Relaxed structures from a DFT study of F on O's site in amorphous In-Zn oxide (In:Zn = 5:1)

They can include metastable forms and reference structures, such as a clean host or a free molecule. Learned potentials proposed many of the starting structures, and made any amorphous part.

A periodic cell (FIn60O101Zn12, charge +1), relaxed in r2SCAN:
174
Lattice="13.2524 0 0 0 13.2524 0 0 0 13.2524" pbc="T T T"
In 10.803 6.955 0.018
In 6.821 9.678 0.044
O 4.318 2.3 0.073
O 4.72 9.894 0.219
In 7.467 6.462 0.296
Zn 4.279 11.724 0.348
O 6.352 4.706 0.494
In 10.09 11.491 0.604
O 11.401 2.847 0.702
O 6.037 12.71 0.777
O 8.827 13.247 0.783
O 1.743 4.139 0.949
Zn 9.738 4.343 1.083
O 1.506 9.274 1.303
O 3.083 12.943 1.31
O 6.832 8.104 1.38
O 8.415 10.51 1.446
O 11.697 10.214 1.493
In 4.813 1.046 1.736
In 10.143 1.391 1.678
In 12.974 11.974 1.739
In 1.625 2.21 1.776
In 12.647 4.576 1.847
In 2.31 5.957 1.89
In 12.925 8.316 1.901
O 10.916 7.643 1.997
O 8.377 5.73 2.092
O 11.06 12.768 2.073
O 8.807 2.969 2.174
In 6.986 4.118 2.412
O 3.511 7.652 2.385
O 0.582 0.554 2.509
In 7.25 12.019 2.475
O 0.357 6.348 2.614
Zn 10.169 9.514 2.639
O 10.83 4.754 2.859
O 5.969 2.377 2.998
O 3.237 1.83 3.054
Zn 7.298 8.614 3.08
O 0.364 3.278 3.156
In 2.287 9.356 3.309
O 0.901 11.289 3.295
In 2.455 12.802 3.336
In 9.849 6.557 3.472
O 5.545 13.002 3.499
O 8.371 0.013 3.662
O 10.912 1.655 3.737
O 3.01 5.027 3.682
O 3.499 10.983 3.737
O 6.805 10.41 3.941
O 5.753 4.886 3.966
O 9.088 8.478 3.971
O 0.124 8.869 3.97
In 12.983 1.436 4.248
In 4.308 3.296 4.184
In 9.791 3.399 4.181
In 4.391 6.88 4.152
O 10.753 10.644 4.215
In 10.287 12.798 4.271
Zn 1.211 4.452 4.463
O 6.396 7.536 4.486
In 6.801 1.11 4.684
In 12.816 10.825 4.846
In 5.176 11.357 4.891
O 8.849 5.378 4.969
O 1.772 0.589 5.125
O 2.791 8.177 5.089
O 11.216 7.133 5.209
O 12.258 12.921 5.231
O 8.281 2.471 5.344
In 0.092 7.429 5.429
Zn 7.017 9.078 5.532
In 6.862 5.669 5.599
O 0.288 2.885 5.702
In 10.351 9.112 5.736
O 5.098 1.841 5.896
O 1.045 5.696 5.917
O 3.302 3.787 6.117
O 10.717 3.888 6.087
O 4.806 6.24 6.226
O 1.223 10.524 6.182
O 6.437 12.672 6.204
O 9.66 12.867 6.302
O 5.298 9.499 6.465
O 3.802 11.761 6.515
In 2.037 2.224 6.581
In 10.055 5.834 6.685
In 3.126 9.575 6.725
O 8.517 9.711 6.657
In 1.833 12.449 6.667
O 11.698 10.503 6.769
In 2.848 6.014 6.867
In 8.121 11.78 6.976
In 9.116 2.756 7.221
O 7.57 6.929 7.213
In 12.298 3.324 7.326
O 6.755 4.207 7.253
In 11.463 12.82 7.324
O 0.172 8.13 7.445
In 4.851 0.162 7.473
In 4.914 3.369 7.457
O 10.499 7.63 7.706
In 5.518 7.746 7.694
O 2.722 0.751 7.888
O 11.137 1.697 7.87
O 3.333 7.8 7.971
O 0.209 12.606 8.017
In 0.083 10.182 8.095
O 0.84 2.725 8.408
O 9.383 4.623 8.376
O 12.536 5.067 8.431
In 8.661 8.365 8.428
O 3.052 4.846 8.627
O 2.148 10.152 8.716
O 8.569 1.602 8.785
In 12.32 7.096 8.844
O 5.275 1.852 8.867
In 7.362 5.319 8.978
O 7.736 11.797 8.955
O 6.741 8.892 9.123
O 5.585 6.367 9.309
In 0.975 0.9 9.39
In 1.126 4.617 9.386
O 4.718 12.4 9.377
O 10.94 12.488 9.37
Zn 7.128 2.167 9.797
In 6.15 10.824 9.819
In 10.379 1.373 9.929
In 2.525 8.331 9.891
O 8.673 6.672 9.98
O 0.989 6.795 10.02
O 9.529 9.503 10.005
O 12.696 10.078 10.108
Zn 4.053 5.609 10.205
O 4.484 9.727 10.27
In 2.984 11.219 10.42
In 9.276 11.596 10.37
F 2.63 1.846 10.578
O 7.149 3.948 10.593
In 10.007 5.142 10.578
Zn 5.532 7.975 10.63
O 1.33 12.542 10.622
In 4.495 0.823 10.669
O 12.473 1.076 10.774
O 11.462 6.835 10.76
O 10.844 3.289 10.854
In 12.506 12.117 10.944
O 9.102 0.257 11.231
O 3.788 7.283 11.229
Zn 8.529 8.174 11.183
O 4.073 4.094 11.294
In 11.264 9.136 11.283
O 0.778 4.181 11.392
O 6.318 1.42 11.492
O 2.132 9.582 11.656
O 7.283 11.127 11.724
O 10.817 11.216 11.939
O 3.647 12.615 11.928
In 0.412 6.401 12.036
O 6.846 7.904 12.038
In 12.492 2.772 12.122
In 5.815 3.463 12.208
In 2.561 3.331 12.416
In 7.457 13.201 12.479
O 9.718 8.572 12.642
O 9.331 5.494 12.738
Zn 1.843 13.162 12.679
O 12.694 8.278 12.79
Zn 0.657 9.927 12.834
O 1.153 1.759 12.977
O 0.297 11.864 12.988
O 12.239 5.43 13.239
O 2.071 6.737 13.232
In 3.256 8.441 13.161

A periodic cell (FIn60O101Zn12, charge +1), relaxed in HSE06:
174
Lattice="13.2524 0 0 0 13.2524 0 0 0 13.2524" pbc="T T T"
O 12.251 5.463 0.006
O 2.089 6.758 -0.001
In 10.817 6.978 0.014
In 6.821 9.671 0.031
O 4.331 2.31 0.086
O 4.721 9.881 0.228
In 7.473 6.455 0.304
Zn 4.307 11.731 0.336
O 6.399 4.682 0.482
In 10.09 11.517 0.603
O 8.89 0.048 0.716
O 11.419 2.855 0.697
O 6.06 12.726 0.779
O 1.787 4.146 0.96
Zn 9.731 4.362 1.1
O 1.488 9.264 1.331
O 3.102 12.945 1.31
O 6.886 8.113 1.365
O 8.395 10.558 1.411
O 11.684 10.228 1.484
In 4.814 1.049 1.727
In 10.166 1.409 1.678
In 12.961 11.98 1.746
In 1.625 2.231 1.787
In 12.638 4.59 1.853
In 2.33 5.959 1.898
In 12.936 8.304 1.934
O 10.942 7.632 2.001
O 8.376 5.726 2.104
O 11.063 12.781 2.077
O 8.826 2.974 2.195
In 6.993 4.108 2.409
O 3.511 7.635 2.417
O 0.587 0.568 2.51
In 7.236 11.999 2.482
O 0.377 6.334 2.604
Zn 10.195 9.515 2.638
O 10.833 4.764 2.875
O 3.243 1.84 3.043
O 5.98 2.366 2.974
Zn 7.288 8.604 3.087
O 0.357 3.291 3.151
In 2.298 9.369 3.308
O 0.877 11.303 3.3
In 2.433 12.815 3.318
In 9.849 6.563 3.474
O 5.57 12.994 3.488
O 8.386 13.234 3.642
O 10.927 1.661 3.739
O 3.031 5.012 3.694
O 3.483 11.018 3.715
O 9.097 8.483 3.948
O 6.772 10.399 3.938
O 5.786 4.849 3.984
O 0.135 8.861 3.997
In 4.322 3.291 4.166
In 9.804 3.4 4.188
In 4.365 6.907 4.188
O 10.769 10.647 4.217
In 12.994 1.443 4.253
In 10.299 12.8 4.269
Zn 1.211 4.486 4.446
O 6.377 7.537 4.486
In 6.833 1.099 4.644
In 12.819 10.825 4.858
In 5.157 11.37 4.866
O 8.856 5.398 4.981
O 1.773 0.604 5.121
O 2.835 8.257 5.073
O 11.21 7.161 5.226
O 12.259 12.93 5.231
O 8.312 2.443 5.342
In 0.07 7.45 5.48
Zn 6.983 9.086 5.545
In 6.863 5.698 5.587
O 0.306 2.898 5.705
In 10.34 9.129 5.726
O 5.135 1.798 5.814
O 1.095 5.748 5.89
O 10.717 3.898 6.092
O 3.367 3.749 6.182
O 4.79 6.25 6.221
O 1.218 10.534 6.204
O 6.432 12.645 6.197
O 9.671 12.808 6.294
O 5.292 9.496 6.504
O 3.785 11.752 6.491
In 2.037 2.238 6.604
In 1.822 12.46 6.644
In 10.051 5.836 6.689
In 3.126 9.578 6.739
O 8.516 9.702 6.651
O 11.708 10.49 6.76
In 2.866 5.968 6.915
In 8.113 11.766 6.971
In 9.114 2.788 7.219
O 6.798 4.221 7.23
O 7.533 6.945 7.215
In 12.298 3.315 7.317
In 11.463 12.827 7.321
In 5.05 3.244 7.355
In 4.846 0.097 7.466
O 0.136 8.133 7.482
O 10.473 7.609 7.721
In 5.501 7.74 7.706
O 2.725 0.741 7.863
O 11.141 1.698 7.86
O 3.319 7.8 7.968
O 0.209 12.62 8
In 0.076 10.187 8.102
O 0.824 2.713 8.421
O 9.37 4.637 8.371
O 12.519 5.069 8.408
In 8.644 8.358 8.428
O 2.927 4.912 8.694
O 2.135 10.132 8.732
O 8.588 1.634 8.771
O 5.305 1.786 8.815
In 12.287 7.088 8.863
O 7.73 11.758 8.941
In 7.345 5.313 8.984
O 6.734 8.877 9.136
O 5.567 6.35 9.3
In 0.973 0.887 9.384
In 1.05 4.616 9.424
O 4.714 12.367 9.366
O 10.942 12.502 9.365
Zn 7.146 2.132 9.817
In 6.152 10.804 9.831
In 10.38 1.378 9.916
In 2.496 8.311 9.88
O 8.649 6.651 9.983
O 9.518 9.503 10
O 0.933 6.816 10.064
O 12.665 10.103 10.103
Zn 4.026 5.6 10.201
O 4.483 9.733 10.293
In 9.279 11.598 10.344
In 2.969 11.196 10.429
In 4.507 0.78 10.642
F 2.665 1.818 10.566
O 7.109 3.928 10.576
In 9.999 5.148 10.586
Zn 5.527 7.958 10.631
O 1.319 12.535 10.612
O 12.469 1.077 10.78
O 11.414 6.841 10.753
O 10.836 3.294 10.852
In 12.499 12.125 10.951
O 9.056 0.257 11.166
O 3.766 7.293 11.214
Zn 8.53 8.159 11.182
O 4.063 4.117 11.334
In 11.251 9.155 11.281
O 0.761 4.17 11.42
O 6.295 1.398 11.489
O 2.115 9.574 11.656
O 7.263 11.129 11.726
O 10.805 11.238 11.935
O 3.641 12.598 11.913
O 6.846 7.892 12.044
In 12.485 2.765 12.119
In 0.43 6.421 12.076
In 5.801 3.457 12.206
In 2.567 3.323 12.429
In 7.468 13.196 12.475
O 9.727 8.574 12.629
Zn 1.85 13.164 12.693
O 9.342 5.519 12.753
O 12.684 8.285 12.783
Zn 0.651 9.924 12.86
O 1.168 1.768 12.991
O 0.296 11.868 13.003
In 3.263 8.449 13.114

A periodic cell (FIn60O101Zn12, charge -1), relaxed in r2SCAN:
174
Lattice="13.2524 0 0 0 13.2524 0 0 0 13.2524" pbc="T T T"
In 10.736 7.009 0.008
O 12.212 5.551 0.133
In 6.778 9.689 0.059
In 7.506 6.492 0.294
O 4.676 9.953 0.257
O 4.245 2.521 0.358
Zn 4.246 11.802 0.403
O 6.384 4.742 0.484
In 10.132 11.53 0.537
O 8.953 0.061 0.671
O 11.431 2.949 0.746
O 6.052 12.744 0.856
O 1.696 4.167 1.072
Zn 9.87 4.385 1.073
O 1.491 9.244 1.244
O 6.876 8.129 1.395
O 11.676 10.266 1.43
O 8.442 10.567 1.433
O 3.198 13.096 1.468
In 10.227 1.426 1.652
In 12.964 12.045 1.682
In 1.738 2.174 1.824
In 4.86 1.109 1.873
In 12.745 4.598 1.921
In 2.306 6.059 1.904
In 12.865 8.373 1.887
O 10.864 7.712 1.995
O 8.487 5.769 2.072
O 11.069 12.796 2.071
O 8.894 2.991 2.165
In 7.13 4.134 2.349
O 3.551 7.74 2.364
O 0.631 0.557 2.524
In 7.233 11.982 2.529
O 0.37 6.442 2.636
Zn 10.118 9.563 2.613
O 10.91 4.766 2.904
O 6.037 2.449 3.051
Zn 7.349 8.613 3.102
O 0.425 3.257 3.243
O 0.855 11.192 3.176
In 2.237 9.296 3.266
In 2.439 12.555 3.303
O 3.23 2.031 3.371
In 9.935 6.555 3.522
O 8.382 0.032 3.618
O 3.08 5.219 3.649
O 5.543 13.015 3.562
O 10.967 1.656 3.731
O 3.566 10.828 3.681
O 5.967 5.056 3.848
O 0.098 8.874 3.944
O 6.805 10.404 3.943
In 4.46 3.663 3.999
O 9.115 8.459 4.011
In 9.87 3.406 4.2
In 4.412 7.027 4.174
O 10.729 10.669 4.153
In 13.032 1.413 4.282
In 10.296 12.804 4.252
O 6.429 7.589 4.505
Zn 1.374 4.289 4.586
In 6.851 1.096 4.715
In 12.815 10.83 4.817
In 5.154 11.316 4.927
O 1.777 0.167 5.051
O 9.003 5.367 5.069
O 2.698 8.139 5.069
O 11.32 7.094 5.204
O 12.257 12.918 5.219
O 8.365 2.437 5.351
In 0.209 7.378 5.359
In 2.826 1.823 5.627
In 6.983 5.724 5.589
Zn 7.011 9.1 5.576
In 10.362 9.061 5.726
O 0.711 2.599 5.8
O 5.099 1.674 5.926
O 3.444 3.81 5.925
O 1.069 5.604 5.914
O 10.938 3.78 6.059
O 1.258 10.577 6.108
O 4.805 6.246 6.169
O 6.49 12.586 6.185
O 9.678 12.887 6.298
O 5.226 9.467 6.409
O 3.777 11.749 6.551
In 3.057 9.55 6.697
O 8.508 9.711 6.661
O 11.663 10.44 6.651
In 10.445 5.75 6.762
In 2.876 5.896 6.872
In 1.797 12.471 6.949
In 8.184 11.765 7.004
O 6.877 4.177 7.143
In 9.245 2.798 7.214
O 7.44 6.978 7.235
In 12.57 3.199 7.272
O 0.235 8.091 7.341
In 11.493 12.874 7.318
In 4.957 0.008 7.53
In 5.13 3.208 7.459
O 2.889 0.93 7.603
O 10.434 7.703 7.647
In 5.45 7.715 7.685
O 11.221 1.712 7.88
O 3.297 7.757 7.943
In 0.063 10.141 7.956
O 0.088 12.305 8.079
O 12.238 5.302 8.196
O 9.379 4.671 8.34
In 8.596 8.346 8.411
In 2.694 2.749 8.743
O 2.129 10.126 8.684
O 8.65 1.686 8.781
O 0.653 2.931 8.845
O 2.607 4.998 8.772
O 5.514 1.554 8.938
In 7.326 5.269 8.944
In 12.222 7.435 8.893
O 7.625 11.782 8.946
O 6.653 8.854 9.131
O 5.504 6.275 9.282
O 10.874 12.51 9.337
O 4.607 12.258 9.406
In 0.608 4.906 9.497
In 2.457 8.315 9.849
O 12.488 9.443 9.75
Zn 7.239 2.037 9.947
In 6.092 10.751 9.87
In 10.382 1.447 9.975
O 8.576 6.687 9.961
O 9.395 9.537 10.009
O 0.82 6.935 10.114
Zn 3.93 5.587 10.171
In 9.208 11.643 10.342
O 4.417 9.69 10.383
In 2.881 11.192 10.441
In 9.992 5.212 10.518
O 7.094 3.898 10.58
Zn 5.469 7.901 10.617
O 1.281 12.517 10.567
In 4.595 0.655 10.711
F 2.779 1.764 10.654
In 12.519 12.351 10.742
O 10.91 3.415 10.791
O 11.364 6.843 10.821
O 8.831 0.317 11.07
O 3.709 7.251 11.191
Zn 8.439 8.195 11.168
O 11.947 0.991 11.334
O 3.998 4.042 11.251
In 11.168 9.194 11.295
O 0.696 4.322 11.527
O 2.023 9.543 11.63
O 6.241 1.457 11.687
O 7.217 11.133 11.758
O 10.861 11.266 11.825
O 3.577 12.606 11.992
In 12.472 2.818 12.145
In 0.356 6.513 12.146
O 6.766 7.905 12.053
In 5.748 3.498 12.233
Zn 1.679 0.043 12.351
In 2.501 3.45 12.495
In 7.434 13.197 12.548
O 9.615 8.623 12.647
O 9.315 5.512 12.716
O 12.621 8.361 12.805
Zn 0.601 10.006 12.839
O 1.177 1.828 12.995
O 0.309 11.917 12.977
In 3.221 8.495 13.118
O 2.115 6.723 13.219

A periodic cell (FIn60O101Zn12, charge -1), relaxed in HSE06:
174
Lattice="13.2524 0 0 0 13.2524 0 0 0 13.2524" pbc="T T T"
In 10.74 7.032 0.032
In 6.771 9.674 0.058
O 12.219 5.586 0.18
O 4.694 9.963 0.244
O 4.211 2.529 0.315
In 7.52 6.459 0.314
Zn 4.272 11.813 0.346
O 6.458 4.68 0.484
O 9.04 0.111 0.565
In 10.082 11.51 0.57
O 11.465 2.96 0.76
O 6.057 12.769 0.858
O 1.681 4.192 1.082
Zn 9.924 4.39 1.095
O 1.423 9.333 1.248
O 6.919 8.108 1.387
O 11.627 10.26 1.44
O 8.325 10.628 1.373
O 3.189 13.066 1.417
In 10.276 1.421 1.643
In 12.92 12.027 1.702
In 4.819 1.109 1.804
In 1.702 2.207 1.829
In 2.35 6.1 1.878
In 12.896 8.35 1.875
In 12.786 4.639 1.969
O 10.914 7.674 2.031
O 8.541 5.736 2.074
O 11.037 12.775 2.102
O 8.971 2.973 2.188
In 7.203 4.061 2.345
O 3.488 7.911 2.298
O 0.611 0.568 2.496
O 0.433 6.462 2.63
In 7.164 11.965 2.555
Zn 10.227 9.515 2.686
O 6.043 2.377 2.927
O 10.962 4.755 2.981
Zn 7.382 8.615 3.092
O 0.816 11.227 3.203
In 2.418 12.567 3.24
O 3.268 2.024 3.271
O 0.436 3.256 3.28
O 3.593 5.405 3.312
In 2.2 9.352 3.274
In 9.945 6.528 3.554
O 5.511 12.998 3.571
O 8.359 13.228 3.63
O 10.973 1.628 3.743
O 3.533 10.869 3.682
In 4.498 3.679 3.908
O 0.097 8.882 3.942
O 6.238 4.744 4.025
O 9.137 8.443 4.012
O 6.764 10.376 3.95
In 4.415 7.162 4.133
In 9.911 3.377 4.24
O 10.733 10.658 4.2
In 13.024 1.365 4.285
In 10.28 12.792 4.277
O 6.433 7.541 4.455
In 6.826 1.116 4.644
Zn 1.238 4.107 4.822
In 12.806 10.821 4.851
In 5.127 11.31 4.923
O 1.814 0.201 4.993
O 2.741 8.192 5.046
O 9.047 5.381 5.138
O 11.321 7.108 5.236
O 12.251 12.889 5.225
O 8.344 2.423 5.305
In 0.182 7.42 5.379
In 2.955 1.782 5.548
O 3.136 3.827 5.569
In 7.007 5.72 5.628
Zn 6.988 9.058 5.572
O 1.117 5.69 5.839
In 10.348 9.058 5.769
O 5.128 1.773 5.884
O 0.569 2.501 5.868
O 4.804 6.226 6.139
O 1.272 10.565 6.109
O 10.843 3.723 6.176
O 6.458 12.593 6.18
O 9.699 12.789 6.316
O 5.215 9.44 6.395
O 3.768 11.731 6.551
In 3.056 9.548 6.713
O 8.487 9.696 6.66
O 11.685 10.399 6.671
In 10.478 5.756 6.797
In 2.894 5.908 6.836
In 1.787 12.492 6.872
In 8.145 11.748 6.979
In 8.976 2.998 7.198
O 6.96 4.136 7.239
O 7.408 7.005 7.225
In 12.491 3.116 7.355
O 0.229 8.102 7.354
In 11.499 12.831 7.353
O 2.922 0.924 7.524
In 4.949 13.218 7.537
In 5.216 3.14 7.576
In 5.433 7.695 7.691
O 10.414 7.708 7.671
O 3.299 7.761 7.935
O 11.338 1.58 8
In 0.081 10.149 7.984
O 0.126 12.284 8.026
O 12.249 5.315 8.194
O 9.372 4.759 8.395
In 8.572 8.341 8.428
In 2.713 2.798 8.606
O 8.708 1.78 8.746
O 2.591 5.046 8.73
O 2.128 10.095 8.71
O 0.702 2.979 8.825
O 5.626 1.447 8.92
In 12.222 7.45 8.899
O 7.613 11.742 8.921
In 7.317 5.272 9.047
O 6.628 8.844 9.134
O 5.505 6.268 9.284
O 4.587 12.236 9.4
O 10.891 12.463 9.384
In 0.623 4.93 9.488
O 12.463 9.434 9.752
In 10.405 1.472 9.937
In 2.465 8.313 9.871
In 6.083 10.741 9.875
Zn 7.329 1.919 10.021
O 8.563 6.699 9.999
O 9.364 9.545 10.018
O 0.816 6.943 10.126
Zn 3.91 5.594 10.153
In 9.184 11.662 10.328
O 4.409 9.706 10.394
In 2.855 11.194 10.44
F 2.856 1.801 10.513
In 10.022 5.247 10.529
O 7.043 3.826 10.578
Zn 5.449 7.908 10.645
O 1.221 12.479 10.604
In 4.605 0.643 10.676
O 10.919 3.445 10.786
O 11.369 6.858 10.816
In 12.466 12.378 10.851
O 8.72 0.368 10.968
O 3.693 7.251 11.182
Zn 8.427 8.21 11.194
O 3.98 4.105 11.302
In 11.138 9.21 11.285
O 11.89 1.022 11.376
O 0.674 4.343 11.524
O 6.196 1.422 11.727
O 2.031 9.56 11.655
O 7.199 11.142 11.747
O 10.797 11.268 11.854
O 3.561 12.621 11.953
In 12.457 2.846 12.147
In 0.337 6.526 12.148
O 6.762 7.887 12.073
In 5.719 3.481 12.237
Zn 1.67 0.045 12.362
In 2.483 3.472 12.5
In 7.443 13.19 12.558
O 9.341 5.536 12.726
O 9.626 8.627 12.655
O 12.597 8.372 12.8
Zn 0.573 10.026 12.815
O 1.184 1.85 12.983
O 0.243 11.937 12.997
O 2.078 6.789 13.224
In 3.183 8.554 13.201

A periodic cell (In60O102Zn12), relaxed in r2SCAN:
174
Lattice="13.2524 0 0 0 13.2524 0 0 0 13.2524" pbc="T T T"
O 4.324 2.039 0.023
O 2.023 6.696 0.025
In 10.693 6.995 0.058
In 6.772 9.641 0.095
O 12.159 5.52 0.164
In 7.473 6.45 0.315
O 4.656 9.792 0.309
O 6.447 4.644 0.507
In 10.109 11.471 0.524
Zn 4.123 11.577 0.522
O 11.394 2.898 0.748
O 8.9 13.25 0.688
O 6.036 12.562 0.806
O 1.878 4.046 1.053
Zn 9.874 4.347 1.059
O 1.511 9.211 1.28
O 6.884 8.089 1.44
O 11.651 10.204 1.442
O 8.446 10.497 1.475
In 10.197 1.361 1.648
O 3.182 12.931 1.555
In 12.922 11.961 1.716
In 4.864 0.904 1.775
In 1.639 2.098 1.801
In 12.697 4.56 1.915
In 2.343 5.911 1.92
In 12.898 8.293 1.912
O 10.888 7.675 2.041
O 8.518 5.756 2.079
O 11.027 12.735 2.078
O 8.929 2.95 2.188
In 7.204 4.099 2.358
O 0.586 0.476 2.549
O 3.509 7.562 2.512
In 7.22 11.893 2.541
Zn 10.092 9.508 2.626
O 6.064 2.338 2.75
O 0.414 6.322 2.677
O 10.904 4.729 2.939
O 0.362 3.21 3.196
Zn 7.28 8.548 3.174
O 0.827 11.124 3.204
O 3.141 1.943 3.312
In 2.248 9.213 3.313
In 2.388 12.493 3.374
In 9.965 6.525 3.556
O 5.539 12.956 3.563
O 8.357 13.22 3.614
O 10.933 1.595 3.741
In 4.525 3.468 3.731
O 3.071 4.983 3.796
O 3.518 10.773 3.835
O 6.01 4.897 3.898
O 0.116 8.795 3.962
O 6.76 10.383 4.046
O 9.064 8.397 4.052
In 9.874 3.361 4.212
O 10.71 10.6 4.167
In 10.274 12.732 4.244
In 12.982 1.356 4.276
In 4.294 6.866 4.342
Zn 1.224 4.302 4.547
In 6.841 1.099 4.608
O 6.308 7.528 4.558
In 12.795 10.756 4.835
In 5.119 11.34 5.027
O 1.771 0.162 5.094
O 9.029 5.353 5.089
O 11.344 7.07 5.242
O 2.637 8.065 5.151
O 12.231 12.86 5.217
O 8.306 2.433 5.33
O 5.01 2.123 5.387
In 0.248 7.345 5.428
In 2.753 1.888 5.599
In 7.037 5.753 5.559
Zn 6.947 9.046 5.643
O 0.661 2.602 5.739
In 10.31 9.037 5.756
O 1.097 5.543 5.972
O 10.904 3.747 6.076
O 1.252 10.551 6.123
O 4.749 5.993 6.288
O 6.357 12.8 6.271
O 9.63 12.839 6.272
O 5.16 9.391 6.469
In 3.011 9.493 6.746
O 8.447 9.748 6.683
O 11.644 10.401 6.661
O 3.801 11.712 6.727
O 3.226 3.577 6.828
In 10.46 5.735 6.79
In 8.071 11.819 6.981
In 1.791 12.443 6.962
In 5.286 3.345 7.054
O 7.051 4.241 7.138
In 2.812 5.748 7.124
In 9.179 2.806 7.227
O 7.383 7.032 7.222
In 12.519 3.148 7.274
In 11.447 12.837 7.3
O 0.246 8.073 7.391
O 2.914 0.909 7.541
In 5.395 7.659 7.746
O 10.396 7.698 7.66
In 4.884 0 7.803
O 11.137 1.677 7.879
O 3.244 7.675 8.002
In 0.029 10.132 7.976
O 0.062 12.299 8.058
O 12.241 5.284 8.209
O 9.395 4.667 8.376
In 8.553 8.365 8.421
O 5.312 1.939 8.588
O 2.093 10.112 8.7
O 8.531 1.651 8.76
In 2.671 2.601 8.779
O 0.616 2.892 8.788
In 12.208 7.399 8.909
O 7.555 11.786 8.935
In 7.33 5.298 8.983
O 2.679 4.843 9.067
O 6.609 8.854 9.191
O 5.473 6.233 9.323
O 10.831 12.439 9.291
In 0.59 4.819 9.536
Zn 6.997 2.076 9.744
O 4.65 12.506 9.744
O 12.481 9.405 9.771
In 2.375 8.311 9.871
In 6.049 10.8 9.935
In 10.282 1.409 9.966
O 8.579 6.689 9.973
O 9.383 9.493 10.019
O 0.805 6.865 10.12
O 4.359 9.754 10.329
In 9.189 11.571 10.31
Zn 3.962 5.587 10.373
O 7.032 3.884 10.528
In 9.989 5.195 10.537
In 2.824 11.209 10.466
O 1.21 12.519 10.548
Zn 5.444 7.951 10.642
O 2.921 2.041 10.709
In 12.449 12.304 10.707
O 10.834 3.364 10.804
O 11.364 6.814 10.844
O 8.905 0.202 11.102
O 3.687 7.343 11.216
Zn 8.406 8.18 11.191
O 11.892 0.946 11.286
In 11.157 9.144 11.313
In 4.347 0.739 11.365
O 6.315 1.397 11.509
O 0.606 4.27 11.561
O 1.958 9.528 11.635
O 7.225 11.059 11.774
O 10.841 11.206 11.815
O 4.085 4.468 11.852
In 12.403 2.745 12.136
O 6.743 7.863 12.083
In 5.81 3.446 12.221
In 0.304 6.458 12.153
O 3.343 12.399 12.19
In 2.463 3.341 12.362
Zn 1.498 13.233 12.372
In 7.432 13.146 12.501
O 9.295 5.492 12.72
O 9.592 8.605 12.667
O 12.599 8.307 12.842
Zn 0.556 9.961 12.869
O 1.071 1.765 13.013
O 0.201 11.853 12.99
In 3.153 8.427 13.086
